Relaxed structures from a DFT study of these cases:
- a 2-atom Ag cluster on bare MgO(100)
- a single Ag adatom on bare MgO(100)
- a 3-atom Ag cluster on bare MgO(100)
- a 4-atom Ag cluster on bare MgO(100)
- a 5-atom Ag cluster on bare MgO(100)
- a 6-atom Ag cluster on bare MgO(100)

They can include metastable forms and reference structures, such as a clean host or a free molecule. Learned potentials proposed many of the starting structures, and made any amorphous part.

A slab (Ag3Mg48O48, net moment 1 μB), relaxed in PBEsol with the first 32 atoms held:
99
Lattice="11.8655 0 0 0 11.8655 0 0 0 22.7" pbc="T T F"
O 1.465 1.476 2
O 4.431 1.476 2
O 7.398 1.476 2
O 10.364 1.476 2
Mg 2.948 2.96 2.04
Mg 5.915 2.96 2.04
Mg 8.881 2.96 2.04
Mg 11.847 2.96 2.04
O 1.465 4.443 2
O 4.431 4.443 2
O 7.398 4.443 2
O 10.364 4.443 2
Mg 2.948 5.926 2.04
Mg 5.915 5.926 2.04
Mg 8.881 5.926 2.04
Mg 11.847 5.926 2.04
O 1.465 7.409 2
O 4.431 7.409 2
O 7.398 7.409 2
O 10.364 7.409 2
Mg 2.948 8.892 2.04
Mg 5.915 8.892 2.04
Mg 8.881 8.892 2.04
Mg 11.847 8.892 2.04
O 1.465 10.376 2
O 4.431 10.376 2
O 7.398 10.376 2
O 10.364 10.376 2
Mg 2.948 11.859 2.04
Mg 5.915 11.859 2.04
Mg 8.881 11.859 2.04
Mg 11.847 11.859 2.04
Mg 1.462 1.48 4.136
Mg 4.431 1.48 4.124
Mg 7.4 1.48 4.136
Mg 10.364 1.477 4.134
O 2.95 2.956 4.139
O 5.912 2.956 4.139
O 8.881 2.96 4.132
O 11.847 2.96 4.132
Mg 1.463 4.445 4.134
Mg 4.431 4.444 4.137
Mg 7.4 4.445 4.134
Mg 10.364 4.444 4.134
O 2.946 5.926 4.132
O 5.916 5.926 4.131
O 8.882 5.926 4.131
O 11.846 5.926 4.131
Mg 1.463 7.407 4.134
Mg 4.431 7.408 4.137
Mg 7.4 7.407 4.134
Mg 10.364 7.408 4.134
O 2.95 8.896 4.139
O 5.912 8.896 4.139
O 8.881 8.892 4.132
O 11.847 8.892 4.132
Mg 1.462 10.372 4.136
Mg 4.431 10.372 4.124
Mg 7.4 10.372 4.137
Mg 10.364 10.375 4.134
O 2.957 11.859 4.15
O 5.906 11.859 4.149
O 8.879 11.859 4.133
O 11.849 11.859 4.133
Mg 2.926 2.99 6.245
Mg 5.937 2.99 6.245
Mg 8.886 2.962 6.23
Mg 11.842 2.962 6.23
Mg 2.948 5.926 6.232
Mg 5.915 5.926 6.232
Mg 8.884 5.926 6.228
Mg 11.845 5.926 6.228
Mg 2.925 8.861 6.245
Mg 5.937 8.861 6.244
Mg 8.886 8.89 6.23
Mg 11.842 8.89 6.23
Mg 2.899 11.859 6.246
Mg 5.964 11.859 6.246
Mg 8.89 11.859 6.231
Mg 11.838 11.859 6.231
O 1.459 1.481 6.262
O 4.431 1.487 6.28
O 7.403 1.481 6.262
O 10.364 1.477 6.267
O 1.458 4.449 6.263
O 4.431 4.447 6.257
O 7.404 4.449 6.263
O 10.364 4.443 6.267
O 1.458 7.404 6.263
O 4.431 7.405 6.258
O 7.404 7.404 6.264
O 10.364 7.409 6.267
O 1.459 10.371 6.262
O 4.432 10.364 6.281
O 7.403 10.371 6.262
O 10.364 10.375 6.267
Ag 4.428 1.401 8.575
Ag 4.425 10.455 8.572
Ag 4.415 11.857 10.753

A slab (Ag3Mg48O48, net moment 1 μB), relaxed in rev-vdW-DF2 with the first 32 atoms held:
99
Lattice="11.8655 0 0 0 11.8655 0 0 0 22.7" pbc="T T F"
O 1.465 1.476 2
O 4.431 1.476 2
O 7.398 1.476 2
O 10.364 1.476 2
Mg 2.948 2.96 2.04
Mg 5.915 2.96 2.04
Mg 8.881 2.96 2.04
Mg 11.847 2.96 2.04
O 1.465 4.443 2
O 4.431 4.443 2
O 7.398 4.443 2
O 10.364 4.443 2
Mg 2.948 5.926 2.04
Mg 5.915 5.926 2.04
Mg 8.881 5.926 2.04
Mg 11.847 5.926 2.04
O 1.465 7.409 2
O 4.431 7.409 2
O 7.398 7.409 2
O 10.364 7.409 2
Mg 2.948 8.892 2.04
Mg 5.915 8.892 2.04
Mg 8.881 8.892 2.04
Mg 11.847 8.892 2.04
O 1.465 10.376 2
O 4.431 10.376 2
O 7.398 10.376 2
O 10.364 10.376 2
Mg 2.948 11.859 2.04
Mg 5.915 11.859 2.04
Mg 8.881 11.859 2.04
Mg 11.847 11.859 2.04
Mg 4.431 1.48 4.142
O 8.881 2.96 4.149
O 11.847 2.96 4.149
O 2.946 5.926 4.147
O 5.916 5.926 4.147
O 8.882 5.926 4.148
O 11.846 5.926 4.148
O 8.881 8.892 4.149
O 11.847 8.892 4.149
Mg 4.431 10.372 4.142
O 8.88 11.859 4.15
O 11.848 11.859 4.15
Mg 1.462 1.479 4.152
Mg 7.4 1.479 4.152
Mg 10.364 1.477 4.151
O 2.95 2.957 4.155
O 5.913 2.957 4.155
Mg 1.463 4.445 4.15
Mg 4.431 4.444 4.152
Mg 7.4 4.445 4.15
Mg 10.364 4.443 4.151
Mg 1.463 7.407 4.15
Mg 4.431 7.408 4.152
Mg 7.4 7.407 4.15
Mg 10.364 7.409 4.151
O 2.95 8.896 4.155
O 5.913 8.896 4.155
Mg 1.462 10.373 4.152
Mg 7.4 10.373 4.152
Mg 10.364 10.375 4.151
O 2.955 11.859 4.163
O 5.908 11.859 4.163
O 1.461 1.48 6.292
O 4.431 1.483 6.306
O 7.402 1.48 6.292
O 10.364 1.476 6.298
Mg 2.928 2.988 6.278
Mg 5.935 2.988 6.278
Mg 8.885 2.962 6.267
Mg 11.843 2.962 6.267
O 1.459 4.448 6.294
O 4.431 4.446 6.286
O 7.403 4.448 6.294
O 10.364 4.443 6.298
Mg 2.948 5.926 6.268
Mg 5.915 5.926 6.268
Mg 8.883 5.926 6.266
Mg 11.845 5.926 6.266
O 1.459 7.404 6.294
O 4.431 7.406 6.286
O 7.403 7.404 6.294
O 10.364 7.409 6.298
Mg 2.928 8.864 6.278
Mg 5.935 8.864 6.278
Mg 8.885 8.89 6.267
Mg 11.843 8.89 6.267
O 1.461 10.372 6.292
O 4.432 10.369 6.307
O 7.402 10.372 6.292
O 10.364 10.375 6.298
Mg 2.904 11.859 6.276
Mg 5.959 11.859 6.276
Mg 8.889 11.859 6.268
Mg 11.839 11.859 6.268
Ag 4.428 1.43 8.673
Ag 4.424 10.425 8.668
Ag 4.415 11.854 10.883

A slab (Ag4Mg48O48), relaxed in r2SCAN+rVV10 with the first 32 atoms held:
100
Lattice="11.8655 0 0 0 11.8655 0 0 0 22.7" pbc="T T F"
O 1.465 1.476 2
O 4.431 1.476 2
O 7.398 1.476 2
O 10.364 1.476 2
Mg 2.948 2.96 2.04
Mg 5.915 2.96 2.04
Mg 8.881 2.96 2.04
Mg 11.847 2.96 2.04
O 1.465 4.443 2
O 4.431 4.443 2
O 7.398 4.443 2
O 10.364 4.443 2
Mg 2.948 5.926 2.04
Mg 5.915 5.926 2.04
Mg 8.881 5.926 2.04
Mg 11.847 5.926 2.04
O 1.465 7.409 2
O 4.431 7.409 2
O 7.398 7.409 2
O 10.364 7.409 2
Mg 2.948 8.892 2.04
Mg 5.915 8.892 2.04
Mg 8.881 8.892 2.04
Mg 11.847 8.892 2.04
O 1.465 10.376 2
O 4.431 10.376 2
O 7.398 10.376 2
O 10.364 10.376 2
Mg 2.948 11.859 2.04
Mg 5.915 11.859 2.04
Mg 8.881 11.859 2.04
Mg 11.847 11.859 2.04
Mg 1.457 1.476 4.122
Mg 4.431 1.478 4.124
Mg 7.403 1.478 4.123
Mg 10.368 1.473 4.125
O 2.951 2.963 4.118
O 5.915 2.958 4.121
O 8.879 2.961 4.12
O 11.845 2.965 4.122
Mg 1.463 4.438 4.125
Mg 4.433 4.439 4.12
Mg 7.4 4.441 4.121
Mg 10.363 4.438 4.123
O 2.941 5.933 4.127
O 5.916 5.925 4.117
O 8.883 5.926 4.121
O 11.852 5.93 4.127
Mg 1.458 7.406 4.107
Mg 4.436 7.404 4.118
Mg 7.402 7.407 4.12
Mg 10.362 7.41 4.124
O 2.952 8.889 4.124
O 5.908 8.899 4.127
O 8.877 8.889 4.118
O 11.853 8.881 4.124
Mg 1.454 10.386 4.115
Mg 4.435 10.382 4.106
Mg 7.403 10.378 4.126
Mg 10.365 10.383 4.123
O 2.96 11.852 4.124
O 5.911 11.853 4.128
O 8.876 11.861 4.122
O 11.844 11.861 4.118
Mg 2.921 0.023 6.209
Mg 5.935 0.013 6.209
O 1.473 1.491 6.208
O 4.434 1.475 6.245
O 7.399 1.48 6.244
O 10.352 1.489 6.232
Mg 2.946 2.958 6.207
Mg 5.916 2.961 6.206
Mg 8.88 2.961 6.206
Mg 11.85 2.95 6.219
O 1.467 4.447 6.246
O 4.435 4.44 6.239
O 7.397 4.443 6.24
O 10.361 4.441 6.244
Mg 2.965 5.904 6.206
Mg 5.919 5.921 6.202
Mg 8.879 5.924 6.206
Mg 11.829 5.907 6.208
O 4.435 7.405 6.22
O 7.4 7.405 6.24
O 10.365 7.406 6.244
Mg 2.946 8.889 6.172
Mg 5.938 8.874 6.206
Mg 8.883 8.894 6.207
Mg 11.819 8.917 6.21
O 1.47 10.371 6.178
O 7.393 10.374 6.247
O 10.349 10.367 6.208
Mg 8.891 11.856 6.219
O 1.454 7.39 6.309
O 4.452 10.388 6.313
Mg 11.845 11.861 6.276
Ag 1.887 8.097 8.641
Ag 3.746 9.963 8.62
Ag 11.212 0.648 8.977
Ag 1.169 10.675 9.07

A slab (Ag4Mg48O48), relaxed in r2SCAN+rVV10 with the first 32 atoms held:
100
Lattice="11.8655 0 0 0 11.8655 0 0 0 22.7" pbc="T T F"
O 1.465 1.476 2
O 4.431 1.476 2
O 7.398 1.476 2
O 10.364 1.476 2
Mg 2.948 2.96 2.04
Mg 5.915 2.96 2.04
Mg 8.881 2.96 2.04
Mg 11.847 2.96 2.04
O 1.465 4.443 2
O 4.431 4.443 2
O 7.398 4.443 2
O 10.364 4.443 2
Mg 2.948 5.926 2.04
Mg 5.915 5.926 2.04
Mg 8.881 5.926 2.04
Mg 11.847 5.926 2.04
O 1.465 7.409 2
O 4.431 7.409 2
O 7.398 7.409 2
O 10.364 7.409 2
Mg 2.948 8.892 2.04
Mg 5.915 8.892 2.04
Mg 8.881 8.892 2.04
Mg 11.847 8.892 2.04
O 1.465 10.376 2
O 4.431 10.376 2
O 7.398 10.376 2
O 10.364 10.376 2
Mg 2.948 11.859 2.04
Mg 5.915 11.859 2.04
Mg 8.881 11.859 2.04
Mg 11.847 11.859 2.04
Mg 1.462 1.473 4.118
Mg 4.429 1.473 4.12
Mg 7.402 1.472 4.117
Mg 10.366 1.476 4.12
O 2.953 2.964 4.128
O 5.913 2.964 4.122
O 8.88 2.96 4.119
O 11.847 2.959 4.119
Mg 1.464 4.439 4.124
Mg 4.429 4.439 4.106
Mg 7.401 4.442 4.122
Mg 10.366 4.442 4.12
O 2.958 5.925 4.132
O 5.907 5.924 4.132
O 8.879 5.926 4.12
O 11.848 5.926 4.117
Mg 1.46 7.414 4.117
Mg 4.431 7.413 4.114
Mg 7.402 7.412 4.12
Mg 10.364 7.41 4.12
O 2.95 8.89 4.121
O 5.914 8.89 4.121
O 8.88 8.893 4.118
O 11.846 8.894 4.116
Mg 1.463 10.378 4.119
Mg 4.431 10.377 4.12
Mg 7.4 10.377 4.118
Mg 10.364 10.376 4.118
O 2.948 11.857 4.118
O 5.917 11.858 4.117
O 8.882 11.858 4.117
O 11.845 11.858 4.116
O 1.454 1.466 6.225
O 4.436 1.472 6.22
O 7.404 1.471 6.232
O 10.363 1.476 6.236
Mg 2.914 2.914 6.227
Mg 5.942 2.922 6.194
Mg 8.889 2.957 6.203
Mg 11.845 2.958 6.21
O 1.465 4.443 6.225
O 4.454 4.431 6.248
O 7.397 4.439 6.242
O 10.364 4.442 6.236
Mg 5.955 5.943 6.214
Mg 8.889 5.926 6.205
Mg 11.84 5.926 6.205
Mg 2.897 5.951 6.211
O 1.456 7.42 6.222
O 4.436 7.426 6.241
O 7.403 7.415 6.234
O 10.363 7.41 6.235
Mg 2.931 8.915 6.205
Mg 5.929 8.913 6.204
Mg 8.885 8.895 6.202
Mg 11.843 8.895 6.202
O 1.461 10.378 6.233
O 4.432 10.376 6.235
O 7.4 10.378 6.235
O 10.363 10.376 6.235
Mg 2.947 11.857 6.209
Mg 5.914 11.856 6.203
Mg 8.884 11.858 6.201
Mg 11.845 11.858 6.202
Ag 4.149 4.423 8.433
Ag 4.213 7.175 8.681
Ag 2.931 2.88 10.171
Ag 3.405 5.563 10.628

A slab (Ag4Mg48O48), relaxed in r2SCAN+rVV10 with the first 32 atoms held:
100
Lattice="11.8655 0 0 0 11.8655 0 0 0 22.7" pbc="T T F"
O 1.465 1.476 2
O 4.431 1.476 2
O 7.398 1.476 2
O 10.364 1.476 2
Mg 2.948 2.96 2.04
Mg 5.915 2.96 2.04
Mg 8.881 2.96 2.04
Mg 11.847 2.96 2.04
O 1.465 4.443 2
O 4.431 4.443 2
O 7.398 4.443 2
O 10.364 4.443 2
Mg 2.948 5.926 2.04
Mg 5.915 5.926 2.04
Mg 8.881 5.926 2.04
Mg 11.847 5.926 2.04
O 1.465 7.409 2
O 4.431 7.409 2
O 7.398 7.409 2
O 10.364 7.409 2
Mg 2.948 8.892 2.04
Mg 5.915 8.892 2.04
Mg 8.881 8.892 2.04
Mg 11.847 8.892 2.04
O 1.465 10.376 2
O 4.431 10.376 2
O 7.398 10.376 2
O 10.364 10.376 2
Mg 2.948 11.859 2.04
Mg 5.915 11.859 2.04
Mg 8.881 11.859 2.04
Mg 11.847 11.859 2.04
Mg 1.462 1.475 4.12
Mg 4.431 1.474 4.122
Mg 7.401 1.476 4.121
Mg 10.364 1.476 4.119
O 2.953 2.959 4.123
O 5.91 2.959 4.124
O 8.882 2.963 4.116
O 11.846 2.964 4.116
Mg 1.461 4.445 4.119
Mg 4.431 4.443 4.122
Mg 7.401 4.444 4.119
Mg 10.364 4.443 4.119
O 2.95 5.926 4.123
O 5.913 5.926 4.123
O 8.881 5.926 4.118
O 11.847 5.926 4.118
Mg 1.461 7.408 4.119
Mg 4.431 7.409 4.121
Mg 7.402 7.408 4.119
Mg 10.364 7.409 4.119
O 2.952 8.893 4.123
O 5.911 8.893 4.123
O 8.883 8.889 4.116
O 11.846 8.889 4.116
Mg 1.461 10.376 4.12
Mg 4.431 10.378 4.121
Mg 7.402 10.376 4.12
Mg 10.364 10.376 4.119
O 2.958 11.859 4.142
O 5.905 11.859 4.142
O 8.882 11.859 4.117
O 11.846 11.858 4.116
O 1.451 1.491 6.211
O 7.412 1.49 6.215
O 10.363 1.477 6.236
Mg 2.923 2.98 6.198
Mg 5.938 2.979 6.203
Mg 8.888 2.961 6.202
Mg 11.841 2.961 6.203
O 1.462 4.449 6.238
O 7.401 4.448 6.238
O 10.364 4.444 6.238
Mg 2.946 5.926 6.207
Mg 5.917 5.926 6.206
Mg 8.884 5.926 6.202
Mg 11.844 5.926 6.203
O 1.462 7.404 6.237
O 4.431 7.409 6.248
O 7.401 7.404 6.238
O 10.364 7.408 6.238
Mg 2.924 8.873 6.202
Mg 5.94 8.872 6.199
Mg 8.888 8.892 6.203
Mg 11.84 8.891 6.202
O 1.45 10.361 6.213
O 7.412 10.361 6.212
O 10.365 10.375 6.238
Mg 8.889 11.859 6.209
Mg 11.84 11.86 6.208
O 4.431 1.505 6.277
O 4.431 4.442 6.252
O 4.432 10.347 6.271
Mg 2.9 11.856 6.259
Mg 5.964 11.858 6.258
Ag 4.391 1.269 8.68
Ag 4.465 10.505 8.68
Ag 6.758 0.013 9.114
Ag 2.099 11.754 9.12

A slab (Ag4Mg48O48), relaxed in r2SCAN+rVV10 with the first 32 atoms held:
100
Lattice="11.8655 0 0 0 11.8655 0 0 0 22.7" pbc="T T F"
O 1.465 1.476 2
O 4.431 1.476 2
O 7.398 1.476 2
O 10.364 1.476 2
Mg 2.948 2.96 2.04
Mg 5.915 2.96 2.04
Mg 8.881 2.96 2.04
Mg 11.847 2.96 2.04
O 1.465 4.443 2
O 4.431 4.443 2
O 7.398 4.443 2
O 10.364 4.443 2
Mg 2.948 5.926 2.04
Mg 5.915 5.926 2.04
Mg 8.881 5.926 2.04
Mg 11.847 5.926 2.04
O 1.465 7.409 2
O 4.431 7.409 2
O 7.398 7.409 2
O 10.364 7.409 2
Mg 2.948 8.892 2.04
Mg 5.915 8.892 2.04
Mg 8.881 8.892 2.04
Mg 11.847 8.892 2.04
O 1.465 10.376 2
O 4.431 10.376 2
O 7.398 10.376 2
O 10.364 10.376 2
Mg 2.948 11.859 2.04
Mg 5.915 11.859 2.04
Mg 8.881 11.859 2.04
Mg 11.847 11.859 2.04
Mg 1.466 1.474 4.123
Mg 4.436 1.472 4.117
Mg 7.396 1.474 4.119
Mg 10.361 1.473 4.12
O 2.944 2.962 4.123
O 5.916 2.958 4.117
O 8.883 2.96 4.121
O 11.849 2.967 4.133
Mg 1.468 4.444 4.108
Mg 4.435 4.444 4.12
Mg 7.396 4.443 4.12
Mg 10.36 4.443 4.114
O 2.944 5.923 4.126
O 5.916 5.927 4.118
O 8.882 5.925 4.121
O 11.848 5.918 4.133
Mg 1.467 7.41 4.124
Mg 4.435 7.413 4.118
Mg 7.395 7.412 4.119
Mg 10.36 7.414 4.119
O 2.948 8.892 4.12
O 5.915 8.894 4.117
O 8.88 8.893 4.117
O 11.848 8.891 4.12
Mg 1.466 10.375 4.12
Mg 4.432 10.375 4.121
Mg 7.397 10.376 4.119
Mg 10.363 10.375 4.121
O 2.948 11.86 4.12
O 5.915 11.857 4.117
O 8.88 11.858 4.118
O 11.848 11.861 4.121
O 1.469 1.478 6.239
O 4.438 1.47 6.231
O 7.394 1.473 6.233
O 10.358 1.471 6.231
Mg 2.987 2.933 6.202
Mg 8.858 2.943 6.205
Mg 11.831 2.916 6.217
Mg 5.917 2.96 6.206
O 4.436 4.441 6.217
O 7.397 4.443 6.235
O 10.345 4.44 6.237
Mg 5.916 5.926 6.209
Mg 8.857 5.943 6.207
Mg 2.992 5.957 6.217
Mg 11.826 5.974 6.216
O 1.467 7.407 6.233
O 4.44 7.418 6.228
O 7.394 7.413 6.233
O 10.356 7.417 6.225
Mg 2.95 8.897 6.208
Mg 5.915 8.895 6.203
Mg 8.878 8.896 6.204
Mg 11.847 8.9 6.207
O 1.465 10.376 6.236
O 4.431 10.376 6.236
O 7.398 10.376 6.235
O 10.364 10.376 6.236
Mg 2.95 11.853 6.205
Mg 5.915 11.856 6.202
Mg 8.879 11.854 6.204
Mg 11.847 11.851 6.207
O 1.476 4.433 6.251
Ag 1.507 4.594 8.454
Ag 10.591 4.528 8.65
Ag 3.04 5.125 10.514
Ag 0.303 4.888 10.735

A slab (Ag4Mg48O48), relaxed in r2SCAN+rVV10 with the first 32 atoms held:
100
Lattice="11.8655 0 0 0 11.8655 0 0 0 22.7" pbc="T T F"
O 1.465 1.476 2
O 4.431 1.476 2
O 7.398 1.476 2
O 10.364 1.476 2
Mg 2.948 2.96 2.04
Mg 5.915 2.96 2.04
Mg 8.881 2.96 2.04
Mg 11.847 2.96 2.04
O 1.465 4.443 2
O 4.431 4.443 2
O 7.398 4.443 2
O 10.364 4.443 2
Mg 2.948 5.926 2.04
Mg 5.915 5.926 2.04
Mg 8.881 5.926 2.04
Mg 11.847 5.926 2.04
O 1.465 7.409 2
O 4.431 7.409 2
O 7.398 7.409 2
O 10.364 7.409 2
Mg 2.948 8.892 2.04
Mg 5.915 8.892 2.04
Mg 8.881 8.892 2.04
Mg 11.847 8.892 2.04
O 1.465 10.376 2
O 4.431 10.376 2
O 7.398 10.376 2
O 10.364 10.376 2
Mg 2.948 11.859 2.04
Mg 5.915 11.859 2.04
Mg 8.881 11.859 2.04
Mg 11.847 11.859 2.04
Mg 1.465 1.477 4.121
Mg 4.431 1.477 4.119
Mg 7.397 1.477 4.121
Mg 10.365 1.478 4.121
O 2.949 2.958 4.117
O 5.913 2.958 4.117
O 8.881 2.961 4.12
O 11.847 2.959 4.12
Mg 1.468 4.439 4.119
Mg 4.429 4.44 4.119
Mg 7.394 4.438 4.119
Mg 10.367 4.442 4.125
O 2.949 5.925 4.119
O 5.916 5.928 4.122
O 8.882 5.935 4.135
O 11.843 5.93 4.128
Mg 1.468 7.407 4.121
Mg 4.429 7.409 4.12
Mg 7.394 7.409 4.116
Mg 10.367 7.407 4.111
O 2.949 8.894 4.118
O 5.917 8.892 4.122
O 8.883 8.885 4.135
O 11.843 8.89 4.124
Mg 1.469 10.38 4.117
Mg 4.429 10.378 4.119
Mg 7.395 10.379 4.12
Mg 10.365 10.378 4.123
O 2.948 11.86 4.118
O 5.915 11.859 4.119
O 8.881 11.857 4.121
O 11.847 11.858 4.12
Mg 8.88 0.002 6.207
Mg 11.85 0 6.206
O 1.465 1.475 6.238
O 4.431 1.476 6.237
O 7.398 1.476 6.237
O 10.364 1.476 6.238
Mg 2.949 2.957 6.204
Mg 5.912 2.955 6.204
Mg 8.88 2.952 6.208
Mg 11.849 2.956 6.211
O 1.475 4.433 6.227
O 4.428 4.439 6.234
O 7.388 4.435 6.222
O 10.366 4.444 6.229
Mg 0.029 5.892 6.227
Mg 2.95 5.925 6.211
Mg 5.889 5.907 6.207
Mg 8.86 5.874 6.217
O 1.469 7.413 6.22
O 4.431 7.409 6.236
O 7.379 7.416 6.245
Mg 0.019 8.919 6.2
Mg 2.95 8.892 6.206
Mg 5.891 8.909 6.205
Mg 8.867 8.935 6.218
O 1.471 10.382 6.234
O 4.428 10.379 6.235
O 7.392 10.381 6.234
O 10.368 10.375 6.241
Mg 2.949 11.861 6.204
Mg 5.912 11.864 6.205
O 10.374 7.426 6.259
Ag 10.403 7.139 8.452
Ag 7.621 7.232 8.649
Ag 0.042 6.213 10.39
Ag 9.183 6.595 10.678

A slab (Ag4Mg48O48), relaxed in PBEsol with the first 32 atoms held:
100
Lattice="11.8655 0 0 0 11.8655 0 0 0 22.7" pbc="T T F"
O 1.465 1.476 2
O 4.431 1.476 2
O 7.398 1.476 2
O 10.364 1.476 2
Mg 2.948 2.96 2.04
Mg 5.915 2.96 2.04
Mg 8.881 2.96 2.04
Mg 11.847 2.96 2.04
O 1.465 4.443 2
O 4.431 4.443 2
O 7.398 4.443 2
O 10.364 4.443 2
Mg 2.948 5.926 2.04
Mg 5.915 5.926 2.04
Mg 8.881 5.926 2.04
Mg 11.847 5.926 2.04
O 1.465 7.409 2
O 4.431 7.409 2
O 7.398 7.409 2
O 10.364 7.409 2
Mg 2.948 8.892 2.04
Mg 5.915 8.892 2.04
Mg 8.881 8.892 2.04
Mg 11.847 8.892 2.04
O 1.465 10.376 2
O 4.431 10.376 2
O 7.398 10.376 2
O 10.364 10.376 2
Mg 2.948 11.859 2.04
Mg 5.915 11.859 2.04
Mg 8.881 11.859 2.04
Mg 11.847 11.859 2.04
Mg 1.462 1.474 4.136
Mg 4.431 1.473 4.133
Mg 7.401 1.474 4.137
Mg 10.364 1.475 4.134
O 2.952 2.958 4.137
O 5.91 2.958 4.137
O 8.882 2.963 4.129
O 11.846 2.963 4.129
Mg 1.461 4.444 4.132
Mg 4.431 4.443 4.135
Mg 7.402 4.444 4.132
Mg 10.364 4.443 4.131
O 2.949 5.926 4.135
O 5.914 5.926 4.135
O 8.881 5.926 4.13
O 11.847 5.926 4.13
Mg 1.461 7.408 4.132
Mg 4.431 7.409 4.135
Mg 7.402 7.408 4.132
Mg 10.364 7.409 4.131
O 2.953 8.894 4.138
O 5.91 8.894 4.138
O 8.882 8.889 4.129
O 11.846 8.889 4.129
Mg 1.462 10.377 4.137
Mg 4.431 10.379 4.135
Mg 7.401 10.377 4.137
Mg 10.364 10.376 4.134
O 8.882 11.859 4.131
O 11.847 11.859 4.13
O 2.959 11.859 4.162
O 5.904 11.859 4.161
O 1.448 1.493 6.242
O 7.414 1.493 6.243
Mg 2.92 2.983 6.228
Mg 5.943 2.984 6.226
Mg 8.889 2.962 6.226
Mg 11.839 2.962 6.225
Mg 2.945 5.926 6.229
Mg 5.917 5.926 6.229
Mg 8.884 5.926 6.225
Mg 11.844 5.926 6.225
Mg 2.92 8.868 6.227
Mg 5.942 8.869 6.227
Mg 8.889 8.89 6.226
Mg 11.839 8.89 6.226
O 1.449 10.359 6.243
O 7.414 10.359 6.243
Mg 8.889 11.858 6.238
Mg 11.839 11.858 6.239
O 4.431 1.512 6.308
O 10.364 1.478 6.266
O 1.461 4.449 6.265
O 4.431 4.444 6.277
O 7.402 4.45 6.265
O 10.364 4.444 6.266
O 1.461 7.402 6.266
O 4.431 7.408 6.277
O 7.403 7.402 6.265
O 10.364 7.407 6.266
O 4.432 10.341 6.312
O 10.364 10.374 6.266
Mg 2.892 11.86 6.304
Mg 5.971 11.858 6.304
Ag 4.444 1.321 8.674
Ag 4.42 10.568 8.677
Ag 2.126 0.036 9.171
Ag 6.737 11.858 9.176

A slab (Ag4Mg48O48), relaxed in rev-vdW-DF2 with the first 32 atoms held:
100
Lattice="11.8655 0 0 0 11.8655 0 0 0 22.7" pbc="T T F"
O 1.465 1.476 2
O 4.431 1.476 2
O 7.398 1.476 2
O 10.364 1.476 2
Mg 2.948 2.96 2.04
Mg 5.915 2.96 2.04
Mg 8.881 2.96 2.04
Mg 11.847 2.96 2.04
O 1.465 4.443 2
O 4.431 4.443 2
O 7.398 4.443 2
O 10.364 4.443 2
Mg 2.948 5.926 2.04
Mg 5.915 5.926 2.04
Mg 8.881 5.926 2.04
Mg 11.847 5.926 2.04
O 1.465 7.409 2
O 4.431 7.409 2
O 7.398 7.409 2
O 10.364 7.409 2
Mg 2.948 8.892 2.04
Mg 5.915 8.892 2.04
Mg 8.881 8.892 2.04
Mg 11.847 8.892 2.04
O 1.465 10.376 2
O 4.431 10.376 2
O 7.398 10.376 2
O 10.364 10.376 2
Mg 2.948 11.859 2.04
Mg 5.915 11.859 2.04
Mg 8.881 11.859 2.04
Mg 11.847 11.859 2.04
Mg 4.431 1.472 4.149
Mg 10.364 1.476 4.149
O 8.882 2.963 4.146
O 11.846 2.963 4.146
Mg 1.461 4.444 4.148
Mg 7.402 4.444 4.148
Mg 10.364 4.443 4.148
O 8.881 5.926 4.148
O 11.847 5.926 4.148
Mg 1.461 7.408 4.148
Mg 7.402 7.408 4.148
Mg 10.364 7.409 4.148
O 8.882 8.889 4.146
O 11.846 8.889 4.146
Mg 10.364 10.376 4.15
O 8.882 11.859 4.146
O 11.846 11.859 4.146
Mg 1.462 1.474 4.152
Mg 7.4 1.474 4.153
O 2.953 2.958 4.155
O 5.909 2.958 4.155
Mg 4.431 4.443 4.151
O 2.949 5.926 4.152
O 5.913 5.926 4.152
Mg 4.431 7.409 4.15
O 2.954 8.894 4.155
O 5.909 8.894 4.155
Mg 1.462 10.378 4.153
Mg 4.431 10.38 4.151
Mg 7.4 10.378 4.153
O 2.96 11.859 4.174
O 5.903 11.859 4.174
O 1.453 1.49 6.269
O 4.431 1.501 6.345
O 7.41 1.49 6.268
O 10.364 1.477 6.296
Mg 2.923 2.98 6.261
Mg 5.94 2.98 6.26
Mg 8.888 2.96 6.263
Mg 11.84 2.96 6.263
O 1.461 4.448 6.295
O 4.431 4.443 6.306
O 7.401 4.449 6.295
O 10.364 4.444 6.296
Mg 2.945 5.926 6.267
Mg 5.917 5.926 6.267
Mg 8.884 5.926 6.263
Mg 11.844 5.926 6.264
O 1.461 7.403 6.296
O 4.431 7.41 6.307
O 7.402 7.403 6.295
O 10.364 7.408 6.296
Mg 2.923 8.872 6.26
Mg 5.939 8.872 6.26
Mg 8.888 8.892 6.263
Mg 11.841 8.891 6.263
O 1.453 10.362 6.268
O 4.431 10.351 6.349
O 7.41 10.362 6.269
O 10.364 10.375 6.296
Mg 2.898 11.859 6.33
Mg 5.965 11.859 6.33
Mg 8.888 11.859 6.273
Mg 11.84 11.858 6.272
Ag 4.441 1.335 8.778
Ag 4.43 10.547 8.785
Ag 2.096 0.025 9.301
Ag 6.774 0.002 9.303
